Relaxed structures from a DFT study of the etch step *NbCl2 + *Cl → NbCl3(g) (the Nb is an adatom, and takes Cl from the terrace) on Nb(110) with 0.8 Cl per nm² on its terrace

They can include metastable forms and reference structures, such as a clean host or a free molecule. Learned potentials proposed many of the starting structures, and made any amorphous part.

A slab (3 Cl and 65 Nb atoms), relaxed in r2SCAN+rVV10 with the first 32 atoms held:
68
Lattice="11.4108 0 0 -3.8036 10.7582 0 0 0 22.5" pbc="T T F"
Nb 0.951 1.345 6
Nb 3.804 1.345 6
Nb 6.656 1.345 6
Nb 9.509 1.345 6
Nb 0 4.034 6
Nb 2.853 4.034 6
Nb 5.705 4.034 6
Nb 8.558 4.034 6
Nb -0.951 6.724 6
Nb 1.902 6.724 6
Nb 4.755 6.724 6
Nb 7.607 6.724 6
Nb -1.902 9.413 6
Nb 0.951 9.413 6
Nb 3.804 9.413 6
Nb 6.656 9.413 6
Nb 0 0 8.329
Nb 2.853 0 8.329
Nb 5.705 0 8.329
Nb 8.558 0 8.329
Nb -0.951 2.69 8.329
Nb 1.902 2.69 8.329
Nb 4.755 2.69 8.329
Nb 7.607 2.69 8.329
Nb -1.902 5.379 8.329
Nb 0.951 5.379 8.329
Nb 3.804 5.379 8.329
Nb 6.656 5.379 8.329
Nb -2.853 8.069 8.329
Nb 0 8.069 8.329
Nb 2.853 8.069 8.329
Nb 5.705 8.069 8.329
Nb -0.049 4.029 10.61
Nb 2.834 4.018 10.578
Nb 5.748 3.999 10.613
Nb 8.564 4.046 10.648
Nb 4.764 6.756 10.65
Nb -1.899 9.444 10.635
Nb 3.841 1.334 10.711
Nb 6.677 1.319 10.661
Nb 9.513 1.331 10.65
Nb 0.944 1.357 10.68
Nb -0.981 6.745 10.701
Nb 7.606 6.74 10.697
Nb 1.872 6.751 10.689
Nb 0.939 9.419 10.687
Nb 3.806 9.408 10.651
Nb 6.654 9.41 10.651
Nb 3.862 5.404 12.7
Nb 11.364 0.017 12.894
Nb -0.96 2.731 12.911
Nb 7.684 2.654 12.91
Nb 1.857 2.778 12.889
Nb 0.85 5.367 12.927
Nb 9.421 5.402 12.922
Nb 1.975 10.697 12.911
Nb 4.775 10.716 12.916
Nb 2.839 0.001 12.984
Nb 4.915 2.674 12.972
Nb 6.706 5.269 12.971
Nb 2.867 8.109 13.038
Nb 5.654 8.111 12.987
Nb -2.821 8.196 12.979
Nb -0.085 8.166 12.973
Nb 2.774 4.559 14.716
Cl 7.277 6.966 14.793
Cl 3.352 2.044 14.928
Cl 1.472 6.899 14.949

A slab (3 Cl and 65 Nb atoms), relaxed in r2SCAN+rVV10 with the first 32 atoms held:
68
Lattice="11.4108 0 0 -3.8036 10.7582 0 0 0 22.5" pbc="T T F"
Nb 0.951 1.345 6
Nb 3.804 1.345 6
Nb 6.656 1.345 6
Nb 9.509 1.345 6
Nb 0 4.034 6
Nb 2.853 4.034 6
Nb 5.705 4.034 6
Nb 8.558 4.034 6
Nb -0.951 6.724 6
Nb 1.902 6.724 6
Nb 4.755 6.724 6
Nb 7.607 6.724 6
Nb -1.902 9.413 6
Nb 0.951 9.413 6
Nb 3.804 9.413 6
Nb 6.656 9.413 6
Nb 0 0 8.329
Nb 2.853 0 8.329
Nb 5.705 0 8.329
Nb 8.558 0 8.329
Nb -0.951 2.69 8.329
Nb 1.902 2.69 8.329
Nb 4.755 2.69 8.329
Nb 7.607 2.69 8.329
Nb -1.902 5.379 8.329
Nb 0.951 5.379 8.329
Nb 3.804 5.379 8.329
Nb 6.656 5.379 8.329
Nb -2.853 8.069 8.329
Nb 0 8.069 8.329
Nb 2.853 8.069 8.329
Nb 5.705 8.069 8.329
Nb 0.96 1.342 10.617
Nb 0 4.037 10.63
Nb 2.794 4.036 10.602
Nb 5.678 4.03 10.584
Nb 8.605 4.009 10.646
Nb 7.638 6.748 10.646
Nb 6.683 1.343 10.723
Nb 9.525 1.318 10.684
Nb 3.787 1.366 10.68
Nb -0.939 6.731 10.651
Nb 1.876 6.746 10.683
Nb 4.731 6.748 10.657
Nb -1.898 9.41 10.65
Nb 0.952 9.433 10.672
Nb 3.799 9.42 10.707
Nb 6.675 9.4 10.701
Nb 6.719 5.419 12.711
Nb 2.806 0.02 12.888
Nb -0.87 2.653 12.912
Nb 1.866 2.727 12.905
Nb 4.693 2.805 12.894
Nb -1.803 5.326 12.919
Nb 0.829 5.425 12.921
Nb 3.695 5.403 12.917
Nb -0.016 8.112 12.912
Nb 4.794 10.729 12.898
Nb 0.087 0.02 12.983
Nb 5.7 0.027 12.967
Nb 7.728 2.675 12.987
Nb -2.795 8.044 12.994
Nb 2.765 8.163 12.983
Nb 5.688 8.018 13.092
Nb 5.546 4.628 14.734
Cl 7.124 9.155 14.872
Cl 6.16 2.151 14.981
Cl 4.216 6.906 15.003

A slab (3 Cl and 65 Nb atoms), relaxed in r2SCAN+rVV10 with the first 32 atoms held:
68
Lattice="11.4108 0 0 -3.8036 10.7582 0 0 0 22.5" pbc="T T F"
Nb 0.951 1.345 6
Nb 3.804 1.345 6
Nb 6.656 1.345 6
Nb 9.509 1.345 6
Nb 0 4.034 6
Nb 2.853 4.034 6
Nb 5.705 4.034 6
Nb 8.558 4.034 6
Nb -0.951 6.724 6
Nb 1.902 6.724 6
Nb 4.755 6.724 6
Nb 7.607 6.724 6
Nb -1.902 9.413 6
Nb 0.951 9.413 6
Nb 3.804 9.413 6
Nb 6.656 9.413 6
Nb 0 0 8.329
Nb 2.853 0 8.329
Nb 5.705 0 8.329
Nb 8.558 0 8.329
Nb -0.951 2.69 8.329
Nb 1.902 2.69 8.329
Nb 4.755 2.69 8.329
Nb 7.607 2.69 8.329
Nb -1.902 5.379 8.329
Nb 0.951 5.379 8.329
Nb 3.804 5.379 8.329
Nb 6.656 5.379 8.329
Nb -2.853 8.069 8.329
Nb 0 8.069 8.329
Nb 2.853 8.069 8.329
Nb 5.705 8.069 8.329
Nb 3.806 1.349 10.63
Nb 9.504 1.344 10.65
Nb 0.945 1.353 10.616
Nb 6.658 1.358 10.65
Nb 2.871 3.982 10.601
Nb 1.903 6.694 10.585
Nb 0.909 9.45 10.649
Nb 3.816 9.451 10.645
Nb 0.028 4.026 10.679
Nb 5.733 4.017 10.681
Nb 8.577 4.04 10.67
Nb -0.962 6.747 10.723
Nb 4.782 6.707 10.656
Nb 7.616 6.72 10.706
Nb -1.933 9.42 10.683
Nb 6.637 9.425 10.701
Nb 2.869 8.142 12.706
Nb 2.791 0.065 12.911
Nb 5.621 0.078 12.92
Nb 4.837 2.589 12.922
Nb -0.913 2.651 12.888
Nb 1.947 2.672 12.905
Nb 7.652 2.687 12.912
Nb 3.859 5.283 12.92
Nb 1.08 5.361 12.9
Nb 8.521 8.096 12.899
Nb 8.516 0.044 12.998
Nb -0.013 0.093 12.98
Nb 6.774 5.328 12.979
Nb -1.875 5.383 12.958
Nb -0.056 8.175 12.993
Nb 5.66 8.036 13.088
Nb 2.534 6.794 14.736
Cl 6.265 9.762 14.87
Cl 5.11 6.278 14.999
Cl 0.006 6.536 14.998

A slab (3 Cl and 65 Nb atoms, net moment 0.3 μB), relaxed in r2SCAN+rVV10 with the first 32 atoms held:
68
Lattice="11.4108 0 0 -3.8036 10.7582 0 0 0 25" pbc="T T F"
Nb 0.951 1.345 6
Nb 3.804 1.345 6
Nb 6.656 1.345 6
Nb 9.509 1.345 6
Nb 0 4.034 6
Nb 2.853 4.034 6
Nb 5.705 4.034 6
Nb 8.558 4.034 6
Nb -0.951 6.724 6
Nb 1.902 6.724 6
Nb 4.755 6.724 6
Nb 7.607 6.724 6
Nb -1.902 9.413 6
Nb 0.951 9.413 6
Nb 3.804 9.413 6
Nb 6.656 9.413 6
Nb 0 0 8.329
Nb 2.853 0 8.329
Nb 5.705 0 8.329
Nb 8.558 0 8.329
Nb -0.951 2.69 8.329
Nb 1.902 2.69 8.329
Nb 4.755 2.69 8.329
Nb 7.607 2.69 8.329
Nb -1.902 5.379 8.329
Nb 0.951 5.379 8.329
Nb 3.804 5.379 8.329
Nb 6.656 5.379 8.329
Nb -2.853 8.069 8.329
Nb 0 8.069 8.329
Nb 2.853 8.069 8.329
Nb 5.705 8.069 8.329
Nb -0.049 4.029 10.612
Nb 2.837 4.018 10.582
Nb 5.748 3.999 10.61
Nb 8.564 4.046 10.649
Nb 4.765 6.755 10.648
Nb -1.898 9.445 10.632
Nb 3.839 1.334 10.709
Nb 6.675 1.317 10.662
Nb 9.512 1.33 10.652
Nb 0.943 1.359 10.677
Nb -0.981 6.745 10.7
Nb 1.874 6.749 10.689
Nb 7.605 6.739 10.695
Nb 0.939 9.419 10.688
Nb 3.806 9.408 10.654
Nb 6.654 9.409 10.65
Nb 3.869 5.405 12.704
Nb 11.37 0.015 12.889
Nb -0.957 2.73 12.912
Nb 7.682 2.652 12.906
Nb 1.86 2.779 12.891
Nb 0.857 5.364 12.926
Nb 9.424 5.4 12.923
Nb 1.975 10.695 12.912
Nb 4.778 10.714 12.917
Nb 2.839 -0.001 12.98
Nb 4.911 2.677 12.972
Nb 6.705 5.265 12.97
Nb 2.865 8.106 13.038
Nb 5.657 8.106 12.985
Nb -2.82 8.194 12.974
Nb -0.084 8.162 12.973
Nb 2.775 4.558 14.727
Cl 7.289 6.959 14.789
Cl 3.357 2.042 14.932
Cl 1.476 6.902 14.952

A slab (64 Nb atoms), relaxed in r2SCAN+rVV10 with the first 32 atoms held:
64
Lattice="11.4108 0 0 -3.8036 10.7582 0 0 0 25" pbc="T T F"
Nb 0.951 1.345 6
Nb 3.804 1.345 6
Nb 6.656 1.345 6
Nb 9.509 1.345 6
Nb 0 4.034 6
Nb 2.853 4.034 6
Nb 5.705 4.034 6
Nb 8.558 4.034 6
Nb -0.951 6.724 6
Nb 1.902 6.724 6
Nb 4.755 6.724 6
Nb 7.607 6.724 6
Nb -1.902 9.413 6
Nb 0.951 9.413 6
Nb 3.804 9.413 6
Nb 6.656 9.413 6
Nb 0 0 8.329
Nb 2.853 0 8.329
Nb 5.705 0 8.329
Nb 8.558 0 8.329
Nb -0.951 2.69 8.329
Nb 1.902 2.69 8.329
Nb 4.755 2.69 8.329
Nb 7.607 2.69 8.329
Nb -1.902 5.379 8.329
Nb 0.951 5.379 8.329
Nb 3.804 5.379 8.329
Nb 6.656 5.379 8.329
Nb -2.853 8.069 8.329
Nb 0 8.069 8.329
Nb 2.853 8.069 8.329
Nb 5.705 8.069 8.329
Nb 0.952 1.346 10.662
Nb 3.804 1.346 10.663
Nb 6.656 1.346 10.663
Nb 9.51 1.345 10.662
Nb 0.001 4.035 10.663
Nb 2.853 4.035 10.664
Nb 5.707 4.035 10.663
Nb 8.559 4.035 10.663
Nb -0.951 6.725 10.663
Nb 1.903 6.724 10.663
Nb 4.755 6.724 10.663
Nb 7.607 6.725 10.663
Nb -1.901 9.414 10.662
Nb 0.951 9.414 10.663
Nb 3.804 9.414 10.663
Nb 6.656 9.414 10.662
Nb 0 0.002 12.896
Nb 2.856 0 12.897
Nb 5.704 0.003 12.896
Nb -0.947 2.689 12.895
Nb 1.9 2.692 12.897
Nb 4.757 2.691 12.896
Nb 7.606 2.692 12.895
Nb -1.903 5.383 12.896
Nb 0.954 5.379 12.896
Nb 3.805 5.38 12.896
Nb 6.659 5.38 12.895
Nb -2.85 8.07 12.896
Nb 0 8.071 12.895
Nb 2.855 8.068 12.896
Nb 5.704 8.073 12.898
Nb 4.757 10.757 12.896

A molecule (3 Cl and 1 Nb atoms, net moment 2 μB), relaxed in r2SCAN+rVV10:
4
pbc="F F F"
Nb 0.094 0.005 0.013
Cl -1.036 -1.931 0.458
Cl -1.384 1.588 -0.72
Cl 2.327 0.338 0.249

A slab (3 Cl and 65 Nb atoms), relaxed in r2SCAN+rVV10 with the first 32 atoms held:
68
Lattice="11.4108 0 0 -3.8036 10.7582 0 0 0 25" pbc="T T F"
Nb 0.951 1.345 6
Nb 3.804 1.345 6
Nb 6.656 1.345 6
Nb 9.509 1.345 6
Nb 0 4.034 6
Nb 2.853 4.034 6
Nb 5.705 4.034 6
Nb 8.558 4.034 6
Nb -0.951 6.724 6
Nb 1.902 6.724 6
Nb 4.755 6.724 6
Nb 7.607 6.724 6
Nb -1.902 9.413 6
Nb 0.951 9.413 6
Nb 3.804 9.413 6
Nb 6.656 9.413 6
Nb 0 0 8.329
Nb 2.853 0 8.329
Nb 5.705 0 8.329
Nb 8.558 0 8.329
Nb -0.951 2.69 8.329
Nb 1.902 2.69 8.329
Nb 4.755 2.69 8.329
Nb 7.607 2.69 8.329
Nb -1.902 5.379 8.329
Nb 0.951 5.379 8.329
Nb 3.804 5.379 8.329
Nb 6.656 5.379 8.329
Nb -2.853 8.069 8.329
Nb 0 8.069 8.329
Nb 2.853 8.069 8.329
Nb 5.705 8.069 8.329
Nb 0.948 1.319 10.626
Nb 2.8 4.036 10.649
Nb 5.671 4.01 10.609
Nb 8.6 4.014 10.638
Nb 7.615 6.745 10.624
Nb -1.896 9.414 10.617
Nb 6.672 9.402 10.633
Nb 6.687 1.33 10.726
Nb 9.53 1.318 10.666
Nb 3.801 1.355 10.708
Nb 0.002 4.04 10.65
Nb -0.957 6.741 10.65
Nb 1.878 6.745 10.704
Nb 4.723 6.756 10.672
Nb 0.951 9.429 10.665
Nb 3.795 9.419 10.692
Nb 6.697 5.398 12.703
Nb -0.883 2.641 12.909
Nb 1.833 2.672 12.928
Nb -1.856 5.347 12.912
Nb 0.775 5.452 12.927
Nb -0.051 8.139 12.917
Nb 8.544 8.084 12.93
Nb -3.742 10.697 12.905
Nb -0.983 10.74 12.907
Nb 4.867 10.671 12.908
Nb 5.719 0.001 12.968
Nb 7.752 2.678 12.978
Nb 4.734 2.758 12.953
Nb 3.693 5.419 12.981
Nb 5.729 8.085 13.015
Nb 2.771 8.15 12.978
Nb 5.666 4.555 14.783
Cl 3.166 3.733 14.908
Cl 6.272 2.027 14.973
Cl 4.406 6.983 14.978

A slab (3 Cl and 65 Nb atoms), relaxed in r2SCAN+rVV10 with the first 32 atoms held:
68
Lattice="11.4108 0 0 -3.8036 10.7582 0 0 0 25" pbc="T T F"
Nb 0.951 1.345 6
Nb 3.804 1.345 6
Nb 6.656 1.345 6
Nb 9.509 1.345 6
Nb 0 4.034 6
Nb 2.853 4.034 6
Nb 5.705 4.034 6
Nb 8.558 4.034 6
Nb -0.951 6.724 6
Nb 1.902 6.724 6
Nb 4.755 6.724 6
Nb 7.607 6.724 6
Nb -1.902 9.413 6
Nb 0.951 9.413 6
Nb 3.804 9.413 6
Nb 6.656 9.413 6
Nb 0 0 8.329
Nb 2.853 0 8.329
Nb 5.705 0 8.329
Nb 8.558 0 8.329
Nb -0.951 2.69 8.329
Nb 1.902 2.69 8.329
Nb 4.755 2.69 8.329
Nb 7.607 2.69 8.329
Nb -1.902 5.379 8.329
Nb 0.951 5.379 8.329
Nb 3.804 5.379 8.329
Nb 6.656 5.379 8.329
Nb -2.853 8.069 8.329
Nb 0 8.069 8.329
Nb 2.853 8.069 8.329
Nb 5.705 8.069 8.329
Nb 0.949 1.345 10.609
Nb 3.796 1.338 10.631
Nb 9.513 1.34 10.642
Nb 0.002 4.016 10.626
Nb 4.748 6.717 10.648
Nb -1.906 9.435 10.623
Nb 3.784 9.445 10.641
Nb 6.654 1.348 10.657
Nb 2.859 4.036 10.69
Nb 5.728 4.009 10.693
Nb 8.571 4.022 10.686
Nb -0.953 6.727 10.671
Nb 1.876 6.734 10.69
Nb 7.633 6.705 10.683
Nb 0.935 9.422 10.671
Nb 6.645 9.42 10.66
Nb -0.009 0.047 12.902
Nb 2.806 0.028 12.902
Nb 8.519 0.019 12.924
Nb 5.634 0.055 12.919
Nb -0.896 2.646 12.913
Nb 1.878 2.649 12.882
Nb 4.781 2.626 12.94
Nb 7.702 2.589 12.927
Nb -1.802 5.308 12.92
Nb 0.871 5.35 12.926
Nb 3.767 5.356 12.942
Nb -2.787 8.093 12.915
Nb -0.131 8.146 12.922
Nb 5.701 8.15 12.858
Nb 6.742 5.322 13.027
Nb 2.825 8.144 12.969
Nb 4.695 6.897 14.84
Cl 5.22 4.289 14.93
Cl 2.19 6.495 14.898
Cl 7.223 7.113 14.919

A slab (3 Cl and 65 Nb atoms), relaxed in r2SCAN+rVV10 with the first 32 atoms held:
68
Lattice="11.4108 0 0 -3.8036 10.7582 0 0 0 25" pbc="T T F"
Nb 0.951 1.345 6
Nb 3.804 1.345 6
Nb 6.656 1.345 6
Nb 9.509 1.345 6
Nb 0 4.034 6
Nb 2.853 4.034 6
Nb 5.705 4.034 6
Nb 8.558 4.034 6
Nb -0.951 6.724 6
Nb 1.902 6.724 6
Nb 4.755 6.724 6
Nb 7.607 6.724 6
Nb -1.902 9.413 6
Nb 0.951 9.413 6
Nb 3.804 9.413 6
Nb 6.656 9.413 6
Nb 0 0 8.329
Nb 2.853 0 8.329
Nb 5.705 0 8.329
Nb 8.558 0 8.329
Nb -0.951 2.69 8.329
Nb 1.902 2.69 8.329
Nb 4.755 2.69 8.329
Nb 7.607 2.69 8.329
Nb -1.902 5.379 8.329
Nb 0.951 5.379 8.329
Nb 3.804 5.379 8.329
Nb 6.656 5.379 8.329
Nb -2.853 8.069 8.329
Nb 0 8.069 8.329
Nb 2.853 8.069 8.329
Nb 5.705 8.069 8.329
Nb 0.935 1.332 10.642
Nb 6.672 1.34 10.65
Nb 9.523 1.343 10.629
Nb 1.872 6.686 10.609
Nb 3.836 9.434 10.616
Nb 6.661 9.415 10.648
Nb 3.784 1.349 10.653
Nb 2.856 4.007 10.659
Nb 5.73 4.013 10.699
Nb 8.574 4.04 10.66
Nb -0.003 4.051 10.692
Nb 4.791 6.695 10.681
Nb 7.609 6.723 10.676
Nb -0.983 6.754 10.689
Nb -1.918 9.41 10.683
Nb 0.913 9.44 10.672
Nb 2.884 8.122 12.671
Nb 11.345 0.03 12.916
Nb 2.759 0.05 12.911
Nb 5.659 0.057 12.861
Nb 4.846 2.562 12.911
Nb 7.699 2.648 12.904
Nb 1.882 2.674 12.94
Nb 10.456 2.677 12.904
Nb -1.898 5.415 12.871
Nb 0.971 5.473 12.94
Nb 8.485 8.104 12.922
Nb 4.789 10.734 12.934
Nb 3.883 5.244 12.976
Nb 6.738 5.321 12.963
Nb 5.716 8.074 13.017
Nb -0.036 8.111 13.16
Nb 2.462 7.064 14.825
Cl 2.335 4.448 14.935
Cl 5.124 6.416 14.959
Cl 0.389 8.078 15.663
